Relaxed crystal structures

KNb6Se8 (P-3), relaxed in r2SCAN+rVV10:
{"group": "P-3", "cell": {"a": 10.107, "c": 3.491}, "sites": [["K", "1a", 0, 0, 0], ["Nb", "6g", 0.1045, 0.4876, 0.2488], ["Se", "2d", "1/3", "2/3", 0.7494], ["Se", "6g", 0.0601, 0.7198, 0.2528]]}
